Relaxed structures from a DFT study of P substituting for Al at the coincidence interface of NiAl(110) with Si-terminated 3C-SiC(111)

They can include metastable forms and reference structures, such as a clean host or a free molecule. Learned potentials proposed many of the starting structures, and made any amorphous part.

A periodic cell (Al59C56Ni60PSi56), relaxed in r2SCAN with the first 48 atoms held:
232
Lattice="0 8.0993 0 -14.3177 0 0 -0.8607 0.5559 22.5271" pbc="T T T"
Ni -14.124 4.299 0.047
Ni -2.781 4.528 0.047
Al -9.763 6.338 0.011
Al -7.002 6.496 0.005
Ni -11.021 0.296 0.065
Ni -5.818 0.423 0.099
Ni -11.247 4.211 0.06
Ni -5.642 4.622 0.052
Ni -8.423 0.362 0.175
Si -0.983 2.911 19.941
Si -4.018 3.498 19.939
Si -2.995 0.574 19.981
Si -6.059 1.154 20.046
Si -12.248 2.318 19.992
Si -7.07 4.089 19.998
Si -10.185 4.643 19.998
Si -13.252 5.197 19.985
Si -1.98 5.768 19.963
Si -5.034 6.35 19.972
Si -8.126 6.944 19.963
Si -11.228 7.547 19.997
Si -14.271 8.115 19.969
Si -9.154 1.729 20.083
C -5.705 2.917 20.533
C -12.92 6.954 20.512
C -13.958 1.771 20.632
C -2.678 2.324 20.575
C -11.867 4.051 20.627
C -14.94 4.632 20.563
C -3.672 5.217 20.558
C -6.752 5.821 20.614
C -9.829 6.373 20.64
C -1.64 7.537 20.566
C -7.776 0.564 20.729
C -10.888 1.192 20.685
C -8.787 3.513 20.653
C -4.682 8.102 20.661
Ni -14.864 0.825 22.399
Ni -3.714 1.017 22.411
Al -13.605 2.851 22.443
Al -10.721 2.905 22.385
Al -2.242 3.004 22.447
Ni -9.293 4.966 22.406
Al -13.447 6.874 22.447
Al -7.948 3.015 22.503
Al -5.167 3.062 22.468
Al -2.092 6.977 22.46
Al -5.022 7.127 22.519
Al -1.281 0.373 1.843
Al -12.694 0.327 1.912
Al -4.181 0.418 1.944
Ni -14.185 2.368 1.93
Ni -5.648 2.446 1.942
Ni -2.782 2.422 1.886
Ni -14.107 6.418 1.862
Ni -11.239 6.39 1.927
Ni -2.702 6.464 1.936
Ni -11.27 2.325 1.98
Ni -8.468 2.381 1.976
Al -12.703 4.372 1.976
Al -9.835 4.383 1.988
Al -7.046 4.438 1.996
Al -1.288 4.419 1.957
Al -4.184 4.458 1.993
Ni -8.42 6.455 2.031
Ni -5.602 6.501 2.027
Al -9.846 0.344 2.094
Al -7.039 0.398 2.11
Ni -14.174 0.387 3.895
Ni -2.71 0.351 3.904
Al -1.253 6.453 3.94
Ni -11.315 0.384 4.023
Ni -5.572 0.352 4.024
Al -12.742 2.381 3.979
Al -9.862 2.394 4.048
Al -4.161 2.396 3.996
Al -1.319 2.384 3.951
Ni -14.164 4.405 3.962
Ni -11.296 4.396 3.987
Ni -8.443 4.419 4.018
Ni -5.595 4.441 4.003
Ni -2.721 4.434 3.984
Al -12.728 6.441 3.965
Al -9.883 6.428 4.043
Al -4.137 6.452 3.995
Ni -8.447 0.364 4.112
Al -7.009 2.405 4.053
Al -7.022 6.438 4.065
Al -12.78 0.369 5.992
Al -4.115 0.363 5.988
Al -1.274 0.364 5.953
Ni -14.209 2.4 5.984
Ni -11.319 2.39 6.047
Ni -2.724 2.403 6.05
Al -12.74 4.423 5.988
Al -4.158 4.4 6.006
Al -1.282 4.412 5.962
Ni -14.17 6.422 5.999
Ni -5.564 6.429 6.041
Ni -2.686 6.423 5.995
Ni -11.333 6.461 6.041
Al -9.904 0.37 6.073
Al -6.98 0.364 6.064
Ni -8.433 2.364 6.102
Ni -5.556 2.372 6.095
Al -9.88 4.418 6.057
Al -7.018 4.399 6.072
Ni -8.462 6.455 6.09
Ni -5.507 0.308 8.039
Ni -2.685 0.276 7.963
Ni -8.415 0.366 8.037
Al -12.815 2.451 7.971
Ni -14.221 4.398 7.992
Ni -2.686 4.441 7.961
Al -12.774 6.439 8.041
Al -4.095 6.405 8.023
Ni -14.18 0.434 8.076
Ni -11.386 0.439 8.077
Al -9.902 2.402 8.11
Al -6.971 2.379 8.143
Al -4.102 2.353 8.146
Al -1.349 2.383 8.06
Ni -11.363 4.409 8.063
Ni -8.479 4.408 8.135
Ni -5.536 4.391 8.083
Al -6.988 6.415 8.069
Al -1.229 6.446 8.051
Al -9.921 6.457 8.104
P -12.773 0.398 9.846
Al -4.092 0.298 10.04
Al -1.377 0.401 10.038
Al -4.087 4.377 10.022
Al -1.305 4.398 10.016
Al -12.804 4.496 10.022
Ni -5.447 6.399 10.023
Al -6.956 0.323 10.053
Al -9.818 0.385 10.067
Ni -11.619 2.294 10.06
Ni -8.506 2.323 10.116
Ni -14.288 2.438 10.057
Al -7.008 4.435 10.063
Al -9.96 4.45 10.076
Ni -2.595 6.346 10.061
Ni -8.395 6.519 10.061
Ni -11.399 6.735 10.145
Ni -5.517 2.271 10.26
Ni -14.097 6.732 10.29
Ni -2.757 2.318 10.851
Si -2.066 5.79 12.34
Si -5.126 6.339 12.332
Si -6.081 1.162 12.432
Si -9.123 1.736 12.384
Si -12.196 2.308 12.353
Si -0.94 2.862 12.365
Si -13.274 5.225 12.424
Si -8.16 6.885 12.378
Si -11.181 7.437 12.413
Si -14.278 7.997 12.418
Si -3.025 0.542 12.485
Si -4.097 3.436 12.49
Si -7.144 4.023 12.498
Si -10.188 4.614 12.499
C -7.786 0.549 13.044
C -10.846 1.126 13.006
C -13.909 1.683 12.982
C -0.669 4.622 13.006
C -3.744 5.197 13.033
C -4.734 8.075 13.047
C -2.673 2.304 13.05
C -5.773 2.876 13.125
C -8.83 3.447 13.125
C -11.909 4.037 13.07
C -6.786 5.775 13.087
C -9.832 6.342 13.127
C -12.889 6.928 13.1
C -1.67 7.493 13.077
Si -7.794 0.561 14.95
Si -10.858 1.14 14.931
Si -13.927 1.711 14.913
Si -0.652 4.616 14.917
Si -3.724 5.197 14.935
Si -4.733 8.079 14.948
Si -2.683 2.305 14.957
Si -5.764 2.876 15.004
Si -8.824 3.451 14.999
Si -11.897 4.035 14.96
Si -6.779 5.777 14.963
Si -9.835 6.351 14.987
Si -12.899 6.925 14.972
Si -1.664 7.498 14.958
C -1.316 1.15 15.547
C -13.604 3.455 15.545
C -2.346 4.049 15.544
C -12.559 0.575 15.565
C -4.383 1.722 15.576
C -7.459 2.295 15.619
C -10.53 2.876 15.596
C -5.412 4.627 15.585
C -8.472 5.199 15.607
C -11.539 5.774 15.598
C -14.609 6.351 15.564
C -3.367 6.933 15.566
C -6.428 7.518 15.582
C -9.494 8.103 15.589
Si -1.32 1.156 17.445
Si -13.597 3.469 17.445
Si -2.34 4.056 17.437
Si -12.568 0.579 17.462
Si -4.385 1.728 17.474
Si -7.451 2.304 17.515
Si -10.522 2.884 17.497
Si -5.404 4.63 17.469
Si -8.469 5.199 17.484
Si -11.542 5.777 17.482
Si -14.606 6.357 17.459
Si -3.358 6.94 17.459
Si -6.423 7.525 17.472
Si -9.497 8.11 17.483
C -3.017 0.582 18.081
C -6.085 1.149 18.128
C -12.233 2.318 18.1
C -0.979 2.898 18.053
C -4.03 3.479 18.052
C -7.103 4.058 18.104
C -10.169 4.629 18.11
C -13.239 5.198 18.076
C -1.989 5.793 18.061
C -5.058 6.378 18.084
C -8.128 6.955 18.093
C -11.191 7.532 18.102
C -14.272 8.116 18.068
C -9.155 1.737 18.163

A periodic cell (Al59C56Ni60PSi56), relaxed in r2SCAN with the first 48 atoms held:
232
Lattice="0 8.0993 0 -14.3177 0 0 -0.8607 0.5559 22.5271" pbc="T T T"
Ni -14.124 4.299 0.047
Ni -2.781 4.528 0.047
Al -9.763 6.338 0.011
Al -7.002 6.496 0.005
Ni -11.021 0.296 0.065
Ni -5.818 0.423 0.099
Ni -11.247 4.211 0.06
Ni -5.642 4.622 0.052
Ni -8.423 0.362 0.175
Si -0.983 2.911 19.941
Si -4.018 3.498 19.939
Si -2.995 0.574 19.981
Si -6.059 1.154 20.046
Si -12.248 2.318 19.992
Si -7.07 4.089 19.998
Si -10.185 4.643 19.998
Si -13.252 5.197 19.985
Si -1.98 5.768 19.963
Si -5.034 6.35 19.972
Si -8.126 6.944 19.963
Si -11.228 7.547 19.997
Si -14.271 8.115 19.969
Si -9.154 1.729 20.083
C -5.705 2.917 20.533
C -12.92 6.954 20.512
C -13.958 1.771 20.632
C -2.678 2.324 20.575
C -11.867 4.051 20.627
C -14.94 4.632 20.563
C -3.672 5.217 20.558
C -6.752 5.821 20.614
C -9.829 6.373 20.64
C -1.64 7.537 20.566
C -7.776 0.564 20.729
C -10.888 1.192 20.685
C -8.787 3.513 20.653
C -4.682 8.102 20.661
Ni -14.864 0.825 22.399
Ni -3.714 1.017 22.411
Al -13.605 2.851 22.443
Al -10.721 2.905 22.385
Al -2.242 3.004 22.447
Ni -9.293 4.966 22.406
Al -13.447 6.874 22.447
Al -7.948 3.015 22.503
Al -5.167 3.062 22.468
Al -2.092 6.977 22.46
Al -5.022 7.127 22.519
Al -1.279 0.366 1.842
Al -12.69 0.319 1.909
Al -4.176 0.411 1.945
Ni -14.184 2.359 1.926
Ni -5.641 2.439 1.942
Ni -2.778 2.416 1.887
Ni -14.108 6.412 1.865
Ni -11.239 6.382 1.927
Ni -2.696 6.459 1.939
Ni -11.268 2.321 1.977
Ni -8.461 2.372 1.979
Al -12.705 4.365 1.976
Al -9.833 4.374 1.983
Al -7.038 4.43 1.992
Al -1.284 4.411 1.961
Al -4.175 4.45 1.994
Ni -8.415 6.443 2.028
Ni -5.592 6.493 2.027
Al -9.842 0.335 2.095
Al -7.032 0.387 2.111
Ni -2.701 0.332 3.905
Ni -14.168 0.368 3.884
Al -1.242 6.433 3.948
Ni -5.558 0.334 4.026
Ni -11.319 0.369 4.021
Al -12.742 2.363 3.975
Al -9.857 2.374 4.041
Al -4.148 2.379 4.002
Al -1.309 2.367 3.954
Ni -14.159 4.384 3.973
Ni -11.294 4.381 3.978
Ni -8.434 4.401 3.996
Ni -5.581 4.422 4
Ni -2.71 4.416 3.993
Al -12.726 6.424 3.972
Al -9.878 6.414 4.037
Al -4.127 6.433 3.999
Ni -8.43 0.348 4.115
Al -6.996 2.386 4.051
Al -7.009 6.421 4.06
Al -1.265 0.338 5.942
Al -12.76 0.337 6.008
Al -9.899 0.339 6.048
Al -4.098 0.337 5.992
Ni -14.186 2.373 5.99
Ni -11.331 2.357 6.032
Al -12.735 4.394 6.001
Al -9.867 4.389 6.025
Al -4.151 4.371 6.016
Al -1.262 4.386 5.978
Ni -14.153 6.4 6.027
Ni -11.33 6.418 6.045
Ni -5.554 6.405 6.043
Ni -2.673 6.39 5.999
Al -6.967 0.338 6.075
Ni -8.412 2.334 6.089
Ni -5.545 2.34 6.098
Ni -2.702 2.38 6.059
Al -7 4.373 6.055
Ni -8.442 6.441 6.077
Ni -2.659 0.24 7.968
Ni -5.477 0.281 8.04
Ni -14.207 0.385 8.004
Al -12.792 2.375 8.025
Al -9.905 2.41 8.022
Ni -14.184 4.373 8.013
Ni -11.348 4.37 8.04
Ni -2.676 4.409 7.967
Al -9.901 6.372 8.048
Al -4.088 6.368 8.022
Ni -8.448 0.337 8.073
Ni -11.291 0.393 8.099
Al -4.082 2.323 8.139
Al -1.322 2.354 8.078
Ni -5.554 4.345 8.101
Ni -8.439 4.37 8.085
Al -12.744 6.444 8.102
Al -6.977 6.385 8.072
Al -1.211 6.404 8.064
Al -6.975 2.334 8.16
P -9.817 0.254 9.866
Al -4.038 0.265 10.032
Al -1.29 0.326 10.035
Al -12.838 0.406 10.034
Al -4.083 4.344 10.02
Al -12.741 4.442 10.018
Al -9.896 4.411 10.045
Al -1.297 4.369 10.026
Ni -5.439 6.371 10.024
Al -6.879 0.286 10.057
Ni -8.694 2.074 10.103
Ni -14.268 2.436 10.073
Ni -11.462 2.369 10.054
Al -7.032 4.384 10.074
Ni -2.599 6.312 10.054
Ni -8.425 6.569 10.067
Ni -5.475 2.235 10.232
Ni -11.252 6.753 10.184
Ni -14.084 6.454 10.314
Ni -2.725 2.283 10.846
Si -12.211 2.296 12.323
Si -2.069 5.787 12.339
Si -5.13 6.34 12.335
Si -6.086 1.17 12.422
Si -9.156 1.745 12.401
Si -0.942 2.859 12.382
Si -13.31 5.242 12.427
Si -8.157 6.889 12.388
Si -11.228 7.454 12.435
Si -14.274 8.004 12.431
Si -3.029 0.542 12.484
Si -4.099 3.432 12.483
Si -7.151 4.042 12.494
Si -10.203 4.626 12.475
C -7.802 0.56 13.028
C -10.858 1.13 13.013
C -13.915 1.689 13.011
C -11.928 4.044 13.038
C -0.685 4.618 13.024
C -3.749 5.196 13.031
C -4.742 8.078 13.045
C -2.68 2.303 13.053
C -5.781 2.883 13.118
C -8.844 3.46 13.116
C -6.792 5.785 13.097
C -9.846 6.358 13.105
C -12.909 6.925 13.139
C -1.671 7.493 13.07
Si -7.805 0.568 14.945
Si -10.868 1.146 14.932
Si -13.932 1.716 14.926
Si -11.907 4.04 14.944
Si -0.662 4.617 14.927
Si -3.73 5.198 14.934
Si -4.74 8.083 14.945
Si -2.689 2.305 14.959
Si -5.771 2.881 14.998
Si -8.835 3.46 14.992
Si -6.785 5.784 14.966
Si -9.844 6.359 14.978
Si -12.911 6.927 14.995
Si -1.668 7.5 14.957
C -13.607 3.462 15.549
C -2.355 4.05 15.549
C -12.565 0.579 15.577
C -1.322 1.151 15.552
C -4.391 1.725 15.574
C -7.468 2.302 15.612
C -10.539 2.884 15.59
C -5.419 4.631 15.584
C -8.481 5.207 15.601
C -11.543 5.775 15.596
C -14.62 6.352 15.575
C -3.372 6.936 15.563
C -6.437 7.526 15.58
C -9.502 8.108 15.586
Si -1.325 1.157 17.447
Si -13.599 3.473 17.448
Si -2.345 4.057 17.44
Si -12.571 0.582 17.468
Si -4.39 1.73 17.473
Si -7.456 2.307 17.511
Si -10.528 2.888 17.494
Si -5.408 4.632 17.468
Si -8.475 5.203 17.482
Si -11.544 5.777 17.482
Si -14.613 6.359 17.466
Si -3.362 6.942 17.457
Si -6.427 7.53 17.471
Si -9.501 8.112 17.482
C -3.022 0.584 18.081
C -6.09 1.152 18.127
C -12.236 2.321 18.102
C -0.982 2.9 18.054
C -4.035 3.48 18.053
C -7.108 4.061 18.102
C -10.171 4.63 18.109
C -13.242 5.201 18.078
C -1.994 5.794 18.064
C -5.063 6.381 18.082
C -8.132 6.958 18.092
C -11.193 7.532 18.102
C -14.275 8.118 18.071
C -9.159 1.74 18.159

A periodic cell (Al59C56Ni60PSi56), relaxed in r2SCAN with the first 48 atoms held:
232
Lattice="0 8.0993 0 -14.3177 0 0 -0.8607 0.5559 22.5271" pbc="T T T"
Ni -14.124 4.299 0.047
Ni -2.781 4.528 0.047
Al -9.763 6.338 0.011
Al -7.002 6.496 0.005
Ni -11.021 0.296 0.065
Ni -5.818 0.423 0.099
Ni -11.247 4.211 0.06
Ni -5.642 4.622 0.052
Ni -8.423 0.362 0.175
Si -0.983 2.911 19.941
Si -4.018 3.498 19.939
Si -2.995 0.574 19.981
Si -6.059 1.154 20.046
Si -12.248 2.318 19.992
Si -7.07 4.089 19.998
Si -10.185 4.643 19.998
Si -13.252 5.197 19.985
Si -1.98 5.768 19.963
Si -5.034 6.35 19.972
Si -8.126 6.944 19.963
Si -11.228 7.547 19.997
Si -14.271 8.115 19.969
Si -9.154 1.729 20.083
C -5.705 2.917 20.533
C -12.92 6.954 20.512
C -13.958 1.771 20.632
C -2.678 2.324 20.575
C -11.867 4.051 20.627
C -14.94 4.632 20.563
C -3.672 5.217 20.558
C -6.752 5.821 20.614
C -9.829 6.373 20.64
C -1.64 7.537 20.566
C -7.776 0.564 20.729
C -10.888 1.192 20.685
C -8.787 3.513 20.653
C -4.682 8.102 20.661
Ni -14.864 0.825 22.399
Ni -3.714 1.017 22.411
Al -13.605 2.851 22.443
Al -10.721 2.905 22.385
Al -2.242 3.004 22.447
Ni -9.293 4.966 22.406
Al -13.447 6.874 22.447
Al -7.948 3.015 22.503
Al -5.167 3.062 22.468
Al -2.092 6.977 22.46
Al -5.022 7.127 22.519
Al -1.276 0.369 1.84
Al -12.695 0.325 1.914
Al -4.182 0.413 1.937
Ni -14.181 2.366 1.929
Ni -5.649 2.445 1.933
Ni -2.778 2.418 1.878
Ni -14.106 6.417 1.867
Ni -11.242 6.391 1.933
Ni -2.698 6.463 1.95
Ni -11.272 2.324 1.978
Ni -8.471 2.38 1.975
Al -12.704 4.372 1.983
Al -9.838 4.383 1.994
Al -7.051 4.439 1.992
Al -1.283 4.42 1.96
Al -4.179 4.461 1.987
Ni -8.42 6.454 2.038
Ni -5.601 6.499 2.041
Al -9.845 0.343 2.098
Al -7.041 0.393 2.109
Ni -14.181 0.379 3.896
Ni -2.704 0.357 3.883
Al -1.312 2.384 3.949
Ni -11.322 0.382 4.02
Ni -5.57 0.353 4.013
Al -12.749 2.379 3.984
Al -9.858 2.391 4.049
Al -7.013 2.402 4.045
Al -4.159 2.397 3.971
Ni -14.169 4.405 3.979
Ni -11.299 4.389 3.999
Ni -8.437 4.425 4.023
Ni -5.598 4.435 3.979
Ni -2.714 4.431 3.978
Al -12.73 6.436 3.981
Al -9.888 6.426 4.05
Al -1.264 6.448 3.968
Al -4.132 6.45 4.01
Ni -8.435 0.356 4.119
Al -7.003 6.437 4.089
Al -4.105 0.401 5.946
Al -12.782 0.368 5.998
Al -1.293 0.355 5.952
Ni -14.217 2.401 5.995
Ni -11.328 2.39 6.036
Ni -2.717 2.411 6.029
Al -12.744 4.42 6.014
Al -4.162 4.361 5.958
Al -1.288 4.42 5.978
Ni -14.167 6.424 6.022
Al -9.899 0.369 6.06
Al -6.962 0.351 6.08
Ni -8.41 2.36 6.106
Ni -5.561 2.366 6.064
Al -9.877 4.413 6.059
Al -7.001 4.404 6.067
Ni -5.489 6.429 6.144
Ni -2.75 6.413 6.095
Ni -11.334 6.454 6.074
Ni -8.465 6.455 6.086
Ni -5.414 0.207 8.042
Ni -14.223 0.428 8.006
Ni -11.353 0.421 8.029
Ni -8.432 0.368 8.04
Al -12.808 2.411 8.017
Ni -14.222 4.388 8
Ni -2.764 4.515 7.969
P -4.08 6.392 8.007
Ni -2.739 8.267 7.98
Al -4.116 2.338 8.12
Al -9.898 2.402 8.086
Al -6.939 2.369 8.138
Al -1.374 2.379 8.061
Ni -11.356 4.415 8.077
Ni -8.45 4.395 8.112
Ni -5.472 4.469 8.062
Al -9.914 6.448 8.105
Al -7.037 6.416 8.077
Al -1.171 6.432 8.075
Al -12.764 6.466 8.1
Ni -5.332 6.388 9.941
Al -6.947 0.3 10.039
Al -12.79 0.406 10.01
Al -1.309 0.355 10.021
Ni -11.494 2.408 10.036
Ni -14.312 2.45 10.045
Al -6.981 4.438 10.048
Al -1.328 4.385 10.013
Al -12.801 4.456 10.016
Ni -2.664 6.328 9.991
Al -4.06 0.337 10.083
Al -9.889 0.382 10.052
Ni -8.508 2.301 10.094
Al -4.088 4.3 10.053
Al -9.905 4.441 10.058
Ni -8.407 6.524 10.066
Ni -11.335 6.591 10.168
Ni -5.524 2.247 10.268
Ni -14.139 6.508 10.316
Ni -2.722 2.297 10.878
Si -12.192 2.293 12.318
Si -2.059 5.788 12.328
Si -5.12 6.339 12.309
Si -6.089 1.161 12.428
Si -9.132 1.735 12.377
Si -0.928 2.86 12.374
Si -13.29 5.238 12.426
Si -8.167 6.892 12.372
Si -11.2 7.44 12.412
Si -14.262 7.999 12.415
Si -3.02 0.545 12.499
Si -4.095 3.43 12.503
Si -7.145 4.027 12.484
Si -10.2 4.626 12.489
C -7.791 0.553 13.043
C -10.845 1.124 13.015
C -13.905 1.685 13
C -11.919 4.037 13.048
C -0.674 4.619 13.016
C -3.741 5.198 13.022
C -4.736 8.072 13.038
C -2.669 2.304 13.059
C -5.777 2.875 13.122
C -8.836 3.453 13.108
C -6.783 5.78 13.069
C -9.837 6.349 13.123
C -12.892 6.925 13.124
C -1.664 7.491 13.062
Si -7.797 0.563 14.947
Si -10.857 1.14 14.93
Si -13.923 1.712 14.919
Si -11.9 4.035 14.948
Si -0.654 4.615 14.923
Si -3.723 5.198 14.93
Si -4.736 8.078 14.943
Si -2.681 2.304 14.962
Si -5.767 2.876 15.001
Si -8.827 3.454 14.988
Si -6.778 5.779 14.951
Si -9.837 6.355 14.985
Si -12.899 6.926 14.985
Si -1.661 7.497 14.953
C -1.315 1.148 15.548
C -13.603 3.458 15.547
C -2.349 4.05 15.546
C -12.557 0.576 15.573
C -4.385 1.721 15.572
C -7.463 2.298 15.614
C -10.531 2.879 15.59
C -5.412 4.628 15.578
C -8.471 5.202 15.598
C -11.537 5.772 15.598
C -14.611 6.351 15.569
C -3.365 6.934 15.56
C -6.43 7.519 15.577
C -9.494 8.104 15.591
Si -1.32 1.155 17.445
Si -13.596 3.47 17.446
Si -2.341 4.057 17.438
Si -12.567 0.58 17.465
Si -4.386 1.728 17.473
Si -7.453 2.305 17.512
Si -10.522 2.886 17.493
Si -5.405 4.631 17.465
Si -8.468 5.2 17.479
Si -11.541 5.775 17.482
Si -14.607 6.358 17.462
Si -3.358 6.941 17.456
Si -6.423 7.525 17.469
Si -9.497 8.11 17.483
C -3.018 0.582 18.08
C -6.086 1.149 18.126
C -12.232 2.319 18.101
C -0.979 2.898 18.053
C -4.032 3.479 18.051
C -7.103 4.059 18.102
C -10.167 4.629 18.108
C -13.239 5.199 18.077
C -1.99 5.794 18.062
C -5.058 6.379 18.082
C -8.128 6.955 18.092
C -11.19 7.531 18.103
C -14.272 8.117 18.07
C -9.155 1.738 18.161

A slab (Al59C56Ni60PSi56, net moment 1.9 μB), relaxed in r2SCAN with the first 48 atoms held:
232
Lattice="0 8.0993 0 -14.3177 0 0 0 0 33.24" pbc="T T F"
Si -14.271 0.016 14.029
Si -2.995 0.574 14.04
Si -0.983 2.911 14
Si -4.018 3.498 13.998
Si -13.252 5.197 14.044
Si -1.98 5.768 14.022
Si -5.034 6.35 14.031
Si -8.126 6.944 14.022
Si -6.059 1.154 14.105
Si -9.154 1.729 14.142
Si -12.248 2.318 14.051
Si -7.07 4.089 14.058
Si -10.185 4.643 14.057
Si -11.228 7.547 14.056
C -2.678 2.324 14.635
C -5.705 2.917 14.592
C -0.622 4.632 14.622
C -3.672 5.217 14.618
C -12.92 6.954 14.571
C -1.64 7.537 14.625
C -4.682 0.003 14.721
C -10.888 1.192 14.744
C -13.958 1.771 14.692
C -8.787 3.513 14.713
C -11.867 4.051 14.686
C -6.752 5.821 14.674
C -9.829 6.373 14.699
C -7.776 0.564 14.789
Al -10.721 2.905 16.445
Ni -0.546 0.825 16.458
Ni -3.714 1.017 16.47
Al -13.605 2.851 16.503
Al -2.242 3.004 16.506
Al -5.167 3.062 16.527
Ni -9.293 4.966 16.465
Al -13.447 6.874 16.506
Al -2.092 6.977 16.52
Al -7.948 3.015 16.563
Ni -12.108 4.766 16.646
Ni -0.666 4.854 16.634
Ni -3.642 5.084 16.633
Ni -6.503 5.178 16.638
Al -10.624 6.894 16.598
Al -7.863 7.052 16.592
Al -5.022 7.127 16.579
Ni -11.882 0.852 16.651
Ni -6.678 0.978 16.685
Ni -9.283 0.918 16.761
Si -3.041 0.544 6.502
Si -6.114 1.131 6.515
Si -9.177 1.706 6.527
Si -12.236 2.282 6.518
Si -0.994 2.859 6.505
Si -4.072 3.437 6.508
Si -7.138 4.016 6.524
Si -10.189 4.599 6.529
Si -13.256 5.172 6.512
Si -2.015 5.748 6.5
Si -5.09 6.333 6.505
Si -8.151 6.918 6.52
Si -11.214 7.49 6.52
Si -14.284 8.065 6.506
C -7.808 0.56 7.126
C -10.873 1.133 7.127
C -13.941 1.711 7.104
C -2.697 2.289 7.098
C -5.767 2.871 7.121
C -8.83 3.446 7.137
C -11.888 4.025 7.122
C -0.642 4.604 7.099
C -3.718 5.184 7.096
C -6.787 5.763 7.113
C -9.846 6.345 7.125
C -12.914 6.919 7.111
C -1.669 7.493 7.096
C -4.743 8.077 7.102
Si -7.803 0.567 9.029
Si -10.869 1.142 9.028
Si -13.94 1.717 9.008
Si -2.695 2.296 9.002
Si -5.763 2.876 9.024
Si -8.824 3.453 9.039
Si -11.887 4.032 9.025
Si -0.64 4.612 9.001
Si -3.713 5.192 9.001
Si -6.781 5.771 9.016
Si -9.844 6.352 9.028
Si -12.912 6.925 9.014
Si -1.666 7.501 9.001
Si -4.737 8.083 9.007
C -12.57 0.569 9.635
C -1.327 1.146 9.613
C -4.396 1.723 9.628
C -13.591 3.458 9.622
C -2.342 4.042 9.605
C -5.413 4.624 9.626
C -8.478 5.201 9.643
C -11.542 5.779 9.639
C -0.294 6.355 9.62
C -3.367 6.934 9.616
C -6.435 7.514 9.634
C -7.459 2.304 9.662
C -10.522 2.88 9.66
C -9.5 8.096 9.651
Si -9.499 0.006 11.547
Si -12.573 0.575 11.53
Si -1.327 1.154 11.507
Si -4.392 1.73 11.529
Si -13.593 3.47 11.516
Si -2.339 4.053 11.497
Si -5.405 4.628 11.521
Si -8.472 5.2 11.537
Si -11.544 5.78 11.537
Si -0.29 6.361 11.52
Si -3.358 6.942 11.515
Si -6.424 7.523 11.53
Si -7.451 2.308 11.568
Si -10.519 2.886 11.562
C -14.276 0.018 12.13
C -3.024 0.584 12.138
C -0.978 2.897 12.112
C -4.033 3.479 12.106
C -13.238 5.202 12.133
C -1.99 5.793 12.117
C -5.059 6.376 12.136
C -8.129 6.953 12.148
C -6.089 1.149 12.181
C -9.153 1.736 12.216
C -12.23 2.316 12.159
C -7.105 4.06 12.155
C -10.169 4.632 12.163
C -11.192 7.53 12.16
Al -2.14 0.928 18.429
Ni -0.648 6.974 18.45
Al -13.552 0.883 18.498
Al -5.044 0.974 18.533
Ni -0.723 2.917 18.514
Ni -6.508 3.005 18.52
Ni -3.639 2.978 18.472
Al -2.143 4.976 18.548
Ni -12.101 6.946 18.514
Ni -3.56 7.026 18.528
Ni -12.133 2.877 18.555
Ni -9.331 2.941 18.554
Al -13.566 4.926 18.567
Al -10.701 4.938 18.575
Al -7.903 4.996 18.583
Al -5.039 5.018 18.579
Ni -9.277 7.006 18.617
Ni -6.458 7.059 18.616
Al -10.703 0.9 18.68
Al -7.897 0.952 18.7
Ni -3.562 0.919 20.493
Ni -0.713 0.936 20.482
Al -2.153 2.945 20.535
Al -2.122 7.005 20.537
Ni -12.178 0.936 20.608
Ni -6.426 0.911 20.627
Al -13.6 2.94 20.567
Al -10.735 2.95 20.621
Al -7.875 2.96 20.618
Al -5.017 2.952 20.565
Ni -12.167 4.966 20.582
Ni -9.307 4.979 20.592
Ni -6.44 4.985 20.591
Ni -3.572 4.973 20.579
Ni -0.705 4.972 20.573
Al -13.588 6.998 20.555
Al -10.741 6.99 20.627
Al -4.991 7.008 20.593
Ni -9.306 0.921 20.708
Al -7.869 6.998 20.652
Al -2.139 0.925 22.536
Al -13.624 0.925 22.587
Al -4.975 0.926 22.596
Ni -6.413 2.942 22.63
Ni -12.191 2.952 22.642
Ni -3.567 2.961 22.584
Ni -0.712 2.96 22.597
Al -13.609 4.978 22.612
Al -10.74 4.976 22.616
Al -7.869 4.971 22.62
Al -4.991 4.971 22.617
Al -2.138 4.974 22.587
Ni -12.194 7.009 22.635
Ni -3.563 6.987 22.605
Ni -0.711 6.99 22.582
Al -10.765 0.926 22.655
Al -7.843 0.925 22.66
Ni -9.305 2.935 22.654
Ni -9.307 7.014 22.672
Ni -6.41 6.995 22.66
Ni -12.217 0.927 24.642
Ni -9.305 0.923 24.649
Ni -6.387 0.922 24.646
Ni -3.549 0.925 24.594
Ni -0.729 0.928 24.591
Al -2.144 2.92 24.571
Al -4.979 2.955 24.648
Ni -12.173 4.969 24.612
Ni -9.305 4.976 24.62
Ni -6.432 4.981 24.613
Al -13.624 6.994 24.65
Al -2.134 7.029 24.574
Al -10.748 2.948 24.66
Al -7.853 2.948 24.655
Al -13.625 2.954 24.656
Ni -3.516 4.978 24.673
Ni -0.762 4.97 24.674
Al -10.756 7.001 24.662
Al -7.857 7.002 24.669
Al -4.972 6.996 24.663
Ni -12.19 2.94 26.565
Ni -9.299 2.942 26.556
Ni -6.413 2.944 26.56
Ni -3.489 3.043 26.555
Ni -0.804 3.044 26.562
P -2.141 4.974 26.576
Ni -3.475 6.905 26.564
Ni -0.792 6.907 26.56
Ni -12.194 7.006 26.566
Ni -9.31 7.007 26.563
Ni -6.412 7.009 26.57
Al -13.66 0.926 26.732
Al -10.754 0.926 26.746
Al -7.852 0.925 26.744
Al -4.942 0.925 26.73
Al -2.14 0.925 26.717
Al -13.543 4.973 26.729
Al -10.73 4.973 26.74
Al -7.875 4.975 26.739
Al -5.058 4.975 26.727
